Relaxed structures: I-42d ZnGeP2(100) on I-42d CaGeN2(001)

1 cell of ZnGeP2(100) on 2 of CaGeN2(001), with [010] along [010]; the film is strained by +1.8% and +0.1% in the plane and −0.8% along its normal. The learned potential PET-MAD placed the film on the substrate, for up to three pairs of terminations. DFT then relaxed up to 6 Å on each side of the interface, with the rest of the substrate held and the rest of the film rigid, and the same atoms of each slab alone.

The interface (22 Ca, 40 Ge, 44 N, 36 P and 18 Zn atoms), relaxed in r2SCAN+rVV10:
160
Lattice="5.4352 0 0 0 10.8705 0 0 0 57.6" pbc="T T F"
N 0.778 1.96 6.851
N 0.778 7.395 6.851
Ca 2.791 2.735 7.236
Ca 2.791 8.17 7.236
Ge 0.262 0.447 7.524
Ge 0.262 5.882 7.524
N 1.355 4.582 8.236
N 1.355 10.017 8.236
N 4.088 0.88 8.327
N 4.088 6.315 8.327
Ca 0.104 2.784 9.172
Ge 2.734 5.411 9.195
Ca 0.104 8.219 9.172
Ge 2.734 10.846 9.195
N 3.634 4.009 10.014
N 3.634 9.444 10.014
N 1.813 1.285 10.151
N 1.813 6.72 10.151
Ca 5.413 0.003 10.975
Ge 2.728 2.687 10.969
Ca 5.413 5.439 10.975
Ge 2.728 8.123 10.969
N 1.351 3.634 11.818
N 1.351 9.069 11.818
N 4.066 1.784 11.891
N 4.066 7.22 11.891
Ca 2.718 0 12.735
Ge 0 2.718 12.735
Ca 2.718 5.435 12.735
Ge 0 8.153 12.735
N 0.928 1.359 13.618
N 4.507 4.076 13.618
N 0.928 6.794 13.618
N 4.507 9.512 13.618
Ge 0 0 14.502
Ca 2.718 2.718 14.502
Ge 0 5.435 14.502
Ca 2.718 8.153 14.502
N 4.076 0.928 15.385
N 1.359 4.507 15.385
N 4.076 6.364 15.385
N 1.359 9.942 15.385
Ge 2.718 0 16.268
Ca 0 2.718 16.268
Ge 2.718 5.435 16.268
Ca 0 8.153 16.268
N 1.789 1.359 17.152
N 3.646 4.076 17.152
N 1.789 6.794 17.152
N 3.646 9.512 17.152
Ca 0 0 18.035
Ge 2.718 2.718 18.035
Ca 0 5.435 18.035
Ge 2.718 8.153 18.035
N 4.076 1.789 18.919
N 1.359 3.646 18.919
N 4.076 7.224 18.919
N 1.359 9.081 18.919
Ca 2.718 0 19.802
Ge 0 2.718 19.802
Ca 2.718 5.435 19.802
Ge 0 8.153 19.802
N 0.958 1.351 20.632
N 4.475 4.081 20.652
N 0.887 6.806 20.748
N 4.551 9.487 20.748
Ge 0.061 0.027 21.567
Ge 5.356 5.417 21.589
Ca 2.708 8.165 21.554
Ca 2.682 2.729 21.709
N 4.113 0.909 22.399
N 1.237 4.551 22.55
N 3.984 6.372 22.454
N 1.422 9.972 22.49
Ca 0.008 8.162 22.997
Ge 2.831 0.002 23.367
Ge 2.606 5.481 23.374
Ca 5.386 2.686 23.508
N 1.831 1.424 24.067
N 3.577 4.096 24.107
N 1.726 6.979 24.216
N 3.738 9.403 24.228
Ca 0.28 10.739 25.043
Ge 2.793 2.686 25.062
Ca 5.237 5.613 25.093
Ge 2.894 8.056 25.198
N 4.304 1.705 25.432
N 3.894 7.089 26.384
P 1.487 3.902 26.531
P 4.442 1.118 26.985
Zn 2.832 5.663 27.56
Ge 2.476 10.863 27.714
Zn 4.9 7.92 27.855
Ge 0.182 2.765 28.102
P 1.333 6.914 29.02
P 4.154 4.3 29.086
P 3.984 9.642 29.11
P 1.488 1.388 29.366
Ge 2.689 8.273 30.447
Zn 5.415 0.059 30.526
Zn 2.823 2.913 30.509
Ge 0.03 5.587 30.476
P 1.354 4.215 31.833
P 4.067 6.925 31.794
P 4.102 1.48 31.87
P 1.382 9.595 31.86
Ge 2.731 0.117 33.19
Ge 0.012 2.835 33.189
Zn 2.73 5.554 33.189
Zn 0.013 8.272 33.188
P 1.373 1.477 34.518
P 4.112 4.196 34.537
P 4.068 9.628 34.539
P 1.37 6.911 34.557
Zn 0.012 0.119 35.884
Zn 2.731 2.837 35.883
Ge 0.013 5.553 35.884
Ge 2.729 8.27 35.884
P 1.351 4.193 37.233
P 4.091 6.912 37.213
P 1.394 9.631 37.231
P 4.088 1.476 37.252
Ge 2.731 0.117 38.579
Ge 0.012 2.835 38.579
Zn 2.73 5.554 38.579
Zn 0.013 8.272 38.578
P 1.373 1.477 39.907
P 4.112 4.196 39.926
P 1.37 6.911 39.947
P 4.068 9.628 39.928
Zn 0.012 0.119 41.273
Zn 2.731 2.837 41.273
Ge 0.013 5.553 41.274
Ge 2.729 8.27 41.273
P 4.088 1.476 42.642
P 1.351 4.193 42.623
P 4.091 6.912 42.602
P 1.394 9.631 42.621
Ge 2.731 0.117 43.969
Ge 0.012 2.835 43.968
Zn 2.73 5.554 43.968
Zn 0.013 8.272 43.968
P 1.408 1.494 45.273
P 4.1 4.237 45.319
P 1.352 6.912 45.346
P 4.032 9.555 45.326
Zn 0.085 0.062 46.528
Zn 2.712 2.891 46.678
Ge 5.416 5.61 46.693
Ge 2.649 8.234 46.741
P 4.204 1.443 47.781
P 1.226 4.213 48.044
P 1.456 9.747 48.06
P 4.051 6.925 48.15
Zn 4.899 9.016 49.034
Zn 3.03 5.011 49.221
Ge 3.176 0.014 49.293
Ge 0.067 2.608 49.326
P 2.093 1.761 50.647
P 3.683 3.349 50.735

The strained slab of I-42d ZnGeP2(100) alone (18 Ge, 36 P and 18 Zn atoms), relaxed in r2SCAN+rVV10:
72
Lattice="5.4352 0 0 0 10.8705 0 0 0 38.4" pbc="T T F"
P 3.395 1.812 7.137
P 1.796 3.399 7.054
Ge 2.315 0.054 8.49
Ge 5.403 2.671 8.459
Zn 2.429 5.055 8.582
Zn 0.586 9.057 8.742
P 1.423 6.967 9.622
P 4.233 4.241 9.75
P 4.024 9.781 9.706
P 1.261 1.479 9.981
Ge 2.83 8.276 11.038
Zn 2.744 2.916 11.095
Ge 0.051 5.656 11.075
Zn 5.376 0.094 11.245
P 1.371 4.279 12.45
P 4.122 6.955 12.431
P 1.448 9.604 12.446
P 4.064 1.54 12.501
Ge 2.742 0.165 13.808
Ge 0.022 2.882 13.807
Zn 2.741 5.601 13.807
Zn 0.024 8.32 13.807
P 1.384 1.524 15.136
P 4.122 4.243 15.155
P 1.381 6.959 15.176
P 4.079 9.676 15.157
Zn 0.023 0.166 16.502
Zn 2.742 2.885 16.502
Ge 0.024 5.6 16.503
Ge 2.74 8.318 16.502
P 4.102 6.96 17.831
P 4.098 1.524 17.871
P 1.361 4.24 17.852
P 1.405 9.678 17.85
Ge 2.742 0.165 19.198
Ge 0.022 2.882 19.197
Zn 2.741 5.601 19.197
Zn 0.024 8.32 19.197
P 1.384 1.524 20.526
P 4.122 4.243 20.545
P 4.079 9.676 20.547
P 1.381 6.959 20.566
Zn 0.023 0.166 21.892
Zn 2.742 2.885 21.892
Ge 0.024 5.6 21.893
Ge 2.74 8.318 21.892
P 1.361 4.24 23.242
P 4.102 6.96 23.221
P 1.405 9.678 23.24
P 4.098 1.524 23.261
Ge 2.742 0.165 24.587
Ge 0.022 2.882 24.587
Zn 2.741 5.601 24.587
Zn 0.024 8.32 24.586
P 1.419 1.542 25.892
P 4.11 4.285 25.938
P 4.042 9.602 25.945
P 1.363 6.96 25.964
Zn 0.095 0.109 27.147
Zn 2.723 2.938 27.297
Ge 5.427 5.657 27.312
Ge 2.659 8.282 27.36
P 4.215 1.491 28.399
P 1.236 4.26 28.663
P 1.467 9.794 28.678
P 4.061 6.973 28.769
Zn 4.909 9.064 29.652
Zn 3.041 5.059 29.84
Ge 3.187 0.062 29.911
Ge 0.077 2.656 29.945
P 2.104 1.808 31.265
P 3.694 3.396 31.354

The interface (22 Ca, 40 Ge, 44 N, 36 P and 18 Zn atoms), relaxed in r2SCAN+rVV10:
160
Lattice="5.4352 0 0 0 10.8705 0 0 0 57.6" pbc="T T F"
N 0.778 1.96 6.706
N 0.778 7.395 6.706
Ca 2.791 2.735 7.092
Ca 2.791 8.17 7.092
Ge 0.262 0.447 7.38
Ge 0.262 5.882 7.38
N 1.355 4.582 8.092
N 1.355 10.017 8.092
N 4.088 0.88 8.182
N 4.088 6.315 8.182
Ca 0.104 2.784 9.027
Ca 0.104 8.219 9.027
Ge 2.734 5.411 9.05
Ge 2.734 10.846 9.05
N 3.634 4.009 9.87
N 3.634 9.444 9.87
N 1.813 1.285 10.006
N 1.813 6.72 10.006
Ca 5.413 0.003 10.831
Ge 2.728 2.687 10.824
Ca 5.413 5.439 10.831
Ge 2.728 8.123 10.824
N 4.066 1.784 11.746
N 1.351 3.634 11.673
N 4.066 7.22 11.746
N 1.351 9.069 11.673
Ca 2.718 0 12.59
Ge 0 2.718 12.59
Ca 2.718 5.435 12.59
Ge 0 8.153 12.59
N 0.928 1.359 13.474
N 4.507 4.076 13.474
N 0.928 6.794 13.474
N 4.507 9.512 13.474
Ge 0 0 14.357
Ca 2.718 2.718 14.357
Ge 0 5.435 14.357
Ca 2.718 8.153 14.357
N 4.076 0.928 15.241
N 1.359 4.507 15.241
N 4.076 6.364 15.241
N 1.359 9.942 15.241
Ge 2.718 0 16.124
Ca 0 2.718 16.124
Ge 2.718 5.435 16.124
Ca 0 8.153 16.124
N 1.789 1.359 17.007
N 3.646 4.076 17.007
N 1.789 6.794 17.007
N 3.646 9.512 17.007
Ca 0 0 17.891
Ge 2.718 2.718 17.891
Ca 0 5.435 17.891
Ge 2.718 8.153 17.891
N 4.076 1.789 18.774
N 1.359 3.646 18.774
N 4.076 7.224 18.774
N 1.359 9.081 18.774
Ca 2.718 0 19.657
Ge 0 2.718 19.657
Ca 2.718 5.435 19.657
Ge 0 8.153 19.657
N 0.939 1.356 20.508
N 4.502 4.074 20.54
N 0.928 6.795 20.547
N 4.528 9.487 20.615
Ge 0.027 0.032 21.435
Ge 0.012 5.416 21.423
Ca 2.718 2.702 21.471
Ca 2.71 8.126 21.526
N 1.359 4.481 22.303
N 1.411 10.006 22.306
N 4.131 0.952 22.355
N 4.131 6.316 22.38
Ca 5.424 8.228 22.935
Ge 2.764 0.026 23.229
Ca 5.428 2.741 23.245
Ge 2.695 5.425 23.193
N 1.796 6.91 23.841
N 1.823 1.433 24.046
N 3.677 9.474 24.03
N 3.614 4.071 24.107
Ca 5.3 5.645 24.85
Ca 0.008 0.046 25.022
Ge 2.577 8.243 24.952
Ge 2.753 2.698 25.053
N 4.221 1.845 25.865
N 4.043 7.448 26.034
Zn 0.5 8.197 26.43
Ge 1.338 3.645 26.862
P 1.522 5.992 27.247
P 4.702 2.436 27.333
P 1.334 10.174 27.504
P 3.526 6.989 27.57
Ge 0.071 0.702 28.842
Zn 2.868 3.306 28.759
Ge 2.648 8.846 28.869
Zn 5.416 6.208 28.997
P 4.04 10.255 30.147
P 1.386 2.062 30.222
P 4.067 4.751 30.225
P 1.325 7.597 30.341
Zn 2.715 0.7 31.589
Ge 0.018 3.412 31.57
Ge 2.695 6.154 31.574
Zn 5.358 8.951 31.616
P 4.086 2.078 32.931
P 1.346 4.797 32.91
P 4.042 7.516 32.929
P 1.349 10.231 32.95
Ge 5.425 0.72 34.276
Zn 2.706 3.438 34.276
Zn 5.423 6.157 34.276
Ge 2.706 8.872 34.277
P 1.325 2.08 35.624
P 4.066 4.796 35.645
P 1.368 7.513 35.626
P 4.063 10.232 35.605
Zn 2.706 0.722 36.971
Ge 5.423 3.437 36.972
Ge 2.707 6.155 36.971
Zn 5.424 8.874 36.971
P 4.086 2.078 38.321
P 1.346 4.797 38.3
P 4.042 7.516 38.319
P 1.349 10.231 38.34
Ge 5.425 0.72 39.666
Zn 2.706 3.438 39.666
Zn 5.423 6.157 39.665
Ge 2.706 8.872 39.666
P 1.325 2.08 41.014
P 4.066 4.796 41.034
P 1.368 7.513 41.016
P 4.063 10.232 40.995
Zn 2.706 0.722 42.36
Ge 5.423 3.437 42.361
Ge 2.707 6.155 42.361
Zn 5.424 8.874 42.361
P 4.086 2.078 43.71
P 1.346 4.797 43.69
P 4.042 7.516 43.708
P 1.349 10.231 43.729
Zn 2.767 3.486 45.013
Ge 5.416 0.705 45.064
Zn 0.014 6.185 45.092
Ge 2.67 8.849 45.067
P 1.395 2.114 46.289
P 4.095 4.788 46.423
P 4.004 10.212 46.389
P 1.354 7.546 46.496
Zn 2.631 0.744 47.744
Ge 0.096 3.432 47.69
Ge 2.773 6.159 47.814
Zn 5.246 8.825 47.858
P 4.557 1.636 48.943
P 0.71 0.031 49.003
P 1.564 4.579 49.147
P 3.797 7.617 49.316
Zn 5.419 6.133 49.498
Ge 0.418 1.303 50.879

The strained slab of I-42d ZnGeP2(100) alone (18 Ge, 36 P and 18 Zn atoms), relaxed in r2SCAN+rVV10:
72
Lattice="5.4352 0 0 0 10.8705 0 0 0 38.4" pbc="T T F"
Ge 0.533 2.738 6.666
Zn 5.429 8.87 7.971
P 3.807 7.383 8.177
P 1.576 10.416 8.363
P 0.701 4.085 8.504
P 4.579 2.5 8.575
Zn 5.252 6.215 9.669
Ge 2.798 8.846 9.686
Ge 0.113 0.69 9.815
Zn 2.639 3.389 9.778
P 1.381 7.465 11.008
P 4.022 4.792 11.104
P 4.117 10.207 11.081
P 1.405 2.008 11.207
Ge 5.428 3.419 12.44
Ge 2.686 6.149 12.44
Zn 0.032 8.813 12.418
Zn 2.784 0.635 12.494
P 4.098 2.048 13.795
P 1.358 4.768 13.774
P 4.055 7.486 13.793
P 1.361 10.202 13.814
Ge 0.002 0.69 15.14
Zn 2.719 3.409 15.14
Zn 0 6.128 15.14
Ge 2.718 8.843 15.141
P 1.337 2.051 16.488
P 4.079 4.767 16.509
P 1.381 7.484 16.49
P 4.075 10.203 16.469
Zn 2.718 0.693 17.834
Ge 0 3.408 17.836
Ge 2.72 6.125 17.835
Zn 0.001 8.844 17.835
P 4.098 2.048 19.185
P 1.358 4.768 19.164
P 4.055 7.486 19.183
P 1.361 10.202 19.204
Ge 0.002 0.69 20.53
Zn 2.719 3.409 20.53
Zn 0 6.128 20.529
Ge 2.718 8.843 20.53
P 1.337 2.051 21.878
P 4.079 4.767 21.898
P 1.381 7.484 21.88
P 4.075 10.203 21.859
Zn 2.718 0.693 23.224
Ge 0 3.408 23.225
Ge 2.72 6.125 23.225
Zn 0.001 8.844 23.225
P 4.098 2.048 24.574
P 1.358 4.768 24.553
P 4.055 7.486 24.572
P 1.361 10.202 24.593
Ge 5.428 0.675 25.928
Zn 2.779 3.457 25.877
Ge 2.683 8.82 25.931
Zn 0.026 6.156 25.956
P 1.407 2.085 27.153
P 4.107 4.758 27.287
P 4.016 10.183 27.253
P 1.366 7.517 27.36
Zn 2.643 0.715 28.608
Ge 0.108 3.402 28.554
Ge 2.785 6.129 28.678
Zn 5.258 8.795 28.722
P 4.569 1.607 29.807
P 0.722 0.001 29.867
P 1.576 4.55 30.011
P 3.809 7.587 30.18
Zn 5.431 6.103 30.362
Ge 0.43 1.273 31.743
